Relaxed structures from a DFT study of CHCHCH(O)CHCCC adsorbed on Ru(10-11)

They can include metastable forms and reference structures, such as a clean host or a free molecule. Learned potentials proposed many of the starting structures, and made any amorphous part.

A slab (C7H4ORu56), relaxed in rev-vdW-DF2 with the first 28 atoms held:
68
Lattice="9.7555 0 0 -4.8777 9.4871 0 0 0 22.5" pbc="T T F"
Ru 3.493 0 6
Ru 8.371 1.355 6
Ru 3.493 2.711 6
Ru -1.385 4.066 6
Ru 3.493 5.421 6
Ru -1.385 6.777 6
Ru 3.493 8.132 6
Ru 0.866 0 6.343
Ru 5.743 1.355 6.343
Ru 0.866 2.711 6.343
Ru 5.744 4.066 6.343
Ru 0.866 5.421 6.343
Ru 5.744 6.777 6.343
Ru 0.866 8.132 6.343
Ru 7.241 0 8.058
Ru 2.363 1.355 8.058
Ru 7.241 2.711 8.058
Ru 2.363 4.066 8.058
Ru -2.515 5.421 8.058
Ru 2.363 6.777 8.058
Ru -2.515 8.132 8.058
Ru 4.614 0 8.401
Ru -0.264 1.355 8.401
Ru 4.614 2.711 8.401
Ru -0.264 4.066 8.401
Ru 4.614 5.421 8.401
Ru -0.264 6.777 8.401
Ru 4.614 8.132 8.401
Ru 1.206 0.009 10.136
Ru 1.236 2.72 10.12
Ru 6.093 4.082 10.145
Ru 1.227 5.432 10.14
Ru 6.124 6.782 10.145
Ru 6.113 1.37 10.156
Ru 1.221 8.125 10.177
Ru -1.384 5.401 10.434
Ru 3.49 1.341 10.499
Ru -1.389 2.724 10.453
Ru 3.462 4.08 10.478
Ru 3.499 6.764 10.456
Ru -1.405 8.166 10.508
Ru 3.474 9.483 10.46
Ru 4.955 2.748 12.14
Ru 0.113 4.065 12.122
Ru 5.006 5.43 12.142
Ru 0.064 6.747 12.147
Ru 4.999 0.033 12.234
Ru 0.15 1.36 12.203
Ru 5.016 8.157 12.215
Ru 7.225 1.524 12.449
Ru 2.325 2.731 12.414
Ru 7.203 4.081 12.398
Ru 2.345 5.394 12.406
Ru 2.368 8.016 12.501
Ru 2.377 0.051 12.569
Ru -2.552 6.731 12.605
C 8.696 0.163 13.325
O -0.929 6.931 13.939
C 7.495 0.118 13.973
C -3.354 7.993 13.978
C 1.42 8.864 14.053
H 5.433 7.915 14.515
C 0.106 9.139 14.458
C -2.308 8.798 14.566
C -0.966 8.117 14.752
H 4.838 0.569 15.047
H 2.309 0.045 15.344
H -0.857 7.754 15.799

A slab (C7H4ORu56), relaxed in rev-vdW-DF2 with the first 28 atoms held:
68
Lattice="9.7555 0 0 -4.8777 9.4871 0 0 0 22.5" pbc="T T F"
Ru 3.493 0 6
Ru 8.371 1.355 6
Ru 3.493 2.711 6
Ru -1.385 4.066 6
Ru 3.493 5.421 6
Ru -1.385 6.777 6
Ru 3.493 8.132 6
Ru 0.866 0 6.343
Ru 5.743 1.355 6.343
Ru 0.866 2.711 6.343
Ru 5.744 4.066 6.343
Ru 0.866 5.421 6.343
Ru 5.744 6.777 6.343
Ru 0.866 8.132 6.343
Ru 7.241 0 8.058
Ru 2.363 1.355 8.058
Ru 7.241 2.711 8.058
Ru 2.363 4.066 8.058
Ru -2.515 5.421 8.058
Ru 2.363 6.777 8.058
Ru -2.515 8.132 8.058
Ru 4.614 0 8.401
Ru -0.264 1.355 8.401
Ru 4.614 2.711 8.401
Ru -0.264 4.066 8.401
Ru 4.614 5.421 8.401
Ru -0.264 6.777 8.401
Ru 4.614 8.132 8.401
Ru 1.234 0.012 10.148
Ru 6.098 1.344 10.134
Ru 1.205 2.712 10.074
Ru 6.113 4.086 10.128
Ru 1.22 5.432 10.134
Ru 6.116 6.775 10.171
Ru 1.228 8.139 10.167
Ru -1.383 5.415 10.434
Ru 3.461 1.341 10.471
Ru 8.338 2.721 10.457
Ru 3.452 4.089 10.463
Ru 3.489 6.773 10.505
Ru -1.414 8.152 10.512
Ru 3.477 9.466 10.485
Ru 0.097 1.382 12.116
Ru 5.079 2.717 12.136
Ru 0.108 4.107 12.118
Ru 0.103 6.762 12.132
Ru 5.04 0.036 12.212
Ru 5.002 5.391 12.182
Ru 5.019 8.171 12.178
Ru 7.269 1.356 12.408
Ru 2.217 2.733 12.416
Ru 7.282 4.077 12.418
Ru -2.502 6.753 12.518
Ru 2.356 8.188 12.508
Ru 2.431 0.048 12.629
Ru 2.365 5.357 12.592
C 3.734 1.536 13.402
C 3.84 2.861 13.802
C 3.824 4.289 13.762
C -3.49 7.887 13.884
O 2.758 6.797 14.022
C 4.673 5.314 14.328
H -2.917 8.803 14.341
C 4.915 7.868 14.374
C 4.057 6.652 14.685
H 4.59 8.757 14.931
H 5.519 5.014 14.96
H 3.807 6.664 15.768

A slab (C7H4ORu56), relaxed in rev-vdW-DF2 with the first 28 atoms held:
68
Lattice="9.7555 0 0 -4.8777 9.4871 0 0 0 22.5" pbc="T T F"
Ru 3.493 0 6
Ru 8.371 1.355 6
Ru 3.493 2.711 6
Ru -1.385 4.066 6
Ru 3.493 5.421 6
Ru -1.385 6.777 6
Ru 3.493 8.132 6
Ru 0.866 0 6.343
Ru 5.743 1.355 6.343
Ru 0.866 2.711 6.343
Ru 5.744 4.066 6.343
Ru 0.866 5.421 6.343
Ru 5.744 6.777 6.343
Ru 0.866 8.132 6.343
Ru 7.241 0 8.058
Ru 2.363 1.355 8.058
Ru 7.241 2.711 8.058
Ru 2.363 4.066 8.058
Ru -2.515 5.421 8.058
Ru 2.363 6.777 8.058
Ru -2.515 8.132 8.058
Ru 4.614 0 8.401
Ru -0.264 1.355 8.401
Ru 4.614 2.711 8.401
Ru -0.264 4.066 8.401
Ru 4.614 5.421 8.401
Ru -0.264 6.777 8.401
Ru 4.614 8.132 8.401
Ru 1.235 0.016 10.127
Ru 6.088 1.354 10.142
Ru 1.205 2.714 10.145
Ru 6.098 4.074 10.148
Ru 1.214 5.44 10.143
Ru 6.119 6.765 10.127
Ru 1.218 8.122 10.146
Ru -1.378 5.399 10.44
Ru 3.473 1.374 10.462
Ru 8.336 2.705 10.482
Ru 3.453 4.085 10.493
Ru 3.465 6.777 10.466
Ru -1.411 8.158 10.503
Ru 3.476 9.476 10.464
Ru 0.117 1.36 12.128
Ru 0.141 4.078 12.136
Ru 5.038 8.143 12.117
Ru 5.005 2.715 12.152
Ru 5.021 5.405 12.206
Ru 0.098 6.782 12.176
Ru 0.12 9.481 12.229
Ru 7.259 1.363 12.411
Ru 2.309 2.744 12.421
Ru 7.242 4.044 12.412
Ru 2.367 5.415 12.507
Ru 2.391 8.17 12.48
Ru 2.32 0.133 12.624
Ru -2.484 6.694 12.552
C 3.707 6.745 13.416
C 3.914 0.986 13.7
O -1.001 6.999 13.952
C 4.913 7.068 13.962
C -3.58 7.626 13.992
H 4.106 2.032 14.084
C -0.317 9.366 14.375
C -2.694 8.627 14.559
C -1.224 8.202 14.748
H 5.428 0.052 15.024
H -3.084 9.284 15.35
H -1.023 7.888 15.792

A slab (C7H4ORu56), relaxed in rev-vdW-DF2 with the first 28 atoms held:
68
Lattice="9.7555 0 0 -4.8777 9.4871 0 0 0 22.5" pbc="T T F"
Ru 3.493 0 6
Ru 8.371 1.355 6
Ru 3.493 2.711 6
Ru -1.385 4.066 6
Ru 3.493 5.421 6
Ru -1.385 6.777 6
Ru 3.493 8.132 6
Ru 0.866 0 6.343
Ru 5.743 1.355 6.343
Ru 0.866 2.711 6.343
Ru 5.744 4.066 6.343
Ru 0.866 5.421 6.343
Ru 5.744 6.777 6.343
Ru 0.866 8.132 6.343
Ru 7.241 0 8.058
Ru 2.363 1.355 8.058
Ru 7.241 2.711 8.058
Ru 2.363 4.066 8.058
Ru -2.515 5.421 8.058
Ru 2.363 6.777 8.058
Ru -2.515 8.132 8.058
Ru 4.614 0 8.401
Ru -0.264 1.355 8.401
Ru 4.614 2.711 8.401
Ru -0.264 4.066 8.401
Ru 4.614 5.421 8.401
Ru -0.264 6.777 8.401
Ru 4.614 8.132 8.401
Ru 6.089 1.357 10.147
Ru 1.227 2.72 10.144
Ru 1.204 8.128 10.081
Ru 6.101 4.069 10.153
Ru 1.248 5.44 10.159
Ru 6.11 6.784 10.165
Ru -3.662 9.485 10.159
Ru 3.463 1.35 10.487
Ru 8.35 2.715 10.47
Ru 3.472 4.075 10.476
Ru -1.407 5.41 10.475
Ru 3.489 6.81 10.5
Ru -1.403 8.128 10.472
Ru 3.465 9.483 10.507
Ru 0.133 1.389 12.122
Ru 5.011 2.705 12.139
Ru 4.961 5.419 12.099
Ru 0.167 9.463 12.129
Ru 0.161 4.057 12.175
Ru 0.189 6.804 12.165
Ru 5.027 8.175 12.24
Ru 2.387 0.038 12.419
Ru 7.2 1.378 12.413
Ru 2.379 2.671 12.417
Ru 7.216 3.996 12.494
Ru -2.484 6.819 12.481
Ru 2.353 8.178 12.552
Ru 2.401 5.4 12.692
C 0.606 5.424 13.72
C -0.729 5.367 13.845
C -2.133 5.349 13.989
O 4.506 5.484 14.023
C 3.754 8.535 13.974
H 8.521 0.079 14.369
C 4.919 7.891 14.457
C -2.969 6.374 14.553
C 5.252 6.427 14.764
H -4.193 8.54 15.074
H -2.465 7.078 15.232
H 5.02 6.233 15.837

A slab (C7H4ORu56), relaxed in rev-vdW-DF2 with the first 28 atoms held:
68
Lattice="9.7555 0 0 -4.8777 9.4871 0 0 0 22.5" pbc="T T F"
Ru 3.493 0 6
Ru 8.371 1.355 6
Ru 3.493 2.711 6
Ru -1.385 4.066 6
Ru 3.493 5.421 6
Ru -1.385 6.777 6
Ru 3.493 8.132 6
Ru 0.866 0 6.343
Ru 5.743 1.355 6.343
Ru 0.866 2.711 6.343
Ru 5.744 4.066 6.343
Ru 0.866 5.421 6.343
Ru 5.744 6.777 6.343
Ru 0.866 8.132 6.343
Ru 7.241 0 8.058
Ru 2.363 1.355 8.058
Ru 7.241 2.711 8.058
Ru 2.363 4.066 8.058
Ru -2.515 5.421 8.058
Ru 2.363 6.777 8.058
Ru -2.515 8.132 8.058
Ru 4.614 0 8.401
Ru -0.264 1.355 8.401
Ru 4.614 2.711 8.401
Ru -0.264 4.066 8.401
Ru 4.614 5.421 8.401
Ru -0.264 6.777 8.401
Ru 4.614 8.132 8.401
Ru 1.195 0.004 10.088
Ru 6.103 1.379 10.126
Ru 1.212 2.72 10.135
Ru 6.111 4.065 10.141
Ru 1.227 5.426 10.147
Ru 6.104 6.778 10.145
Ru 1.221 8.111 10.129
Ru 3.458 1.384 10.464
Ru 8.348 2.726 10.47
Ru 3.492 4.062 10.512
Ru -1.408 5.447 10.507
Ru 3.467 6.762 10.488
Ru -1.415 8.121 10.455
Ru 3.456 9.486 10.461
Ru 5.088 0.009 12.129
Ru 0.108 1.372 12.121
Ru 0.128 4.072 12.127
Ru 5.008 8.134 12.12
Ru 4.997 2.699 12.213
Ru 5.052 5.424 12.233
Ru 0.137 6.809 12.22
Ru 2.245 0.011 12.428
Ru 7.275 1.373 12.414
Ru 7.27 4.045 12.443
Ru 2.37 8.136 12.411
Ru -2.453 6.807 12.531
Ru 2.345 2.627 12.567
Ru 2.361 5.495 12.61
C -1.112 8.295 13.412
C 3.857 0.15 13.791
C 3.821 1.583 13.76
C 3.92 6.309 13.751
O 2.614 4.013 14.035
H 4.066 7.343 14.155
C 4.597 2.646 14.367
C 4.655 5.229 14.374
C 3.895 3.957 14.717
H 5.432 2.381 15.03
H 5.48 5.473 15.056
H 3.654 3.965 15.803
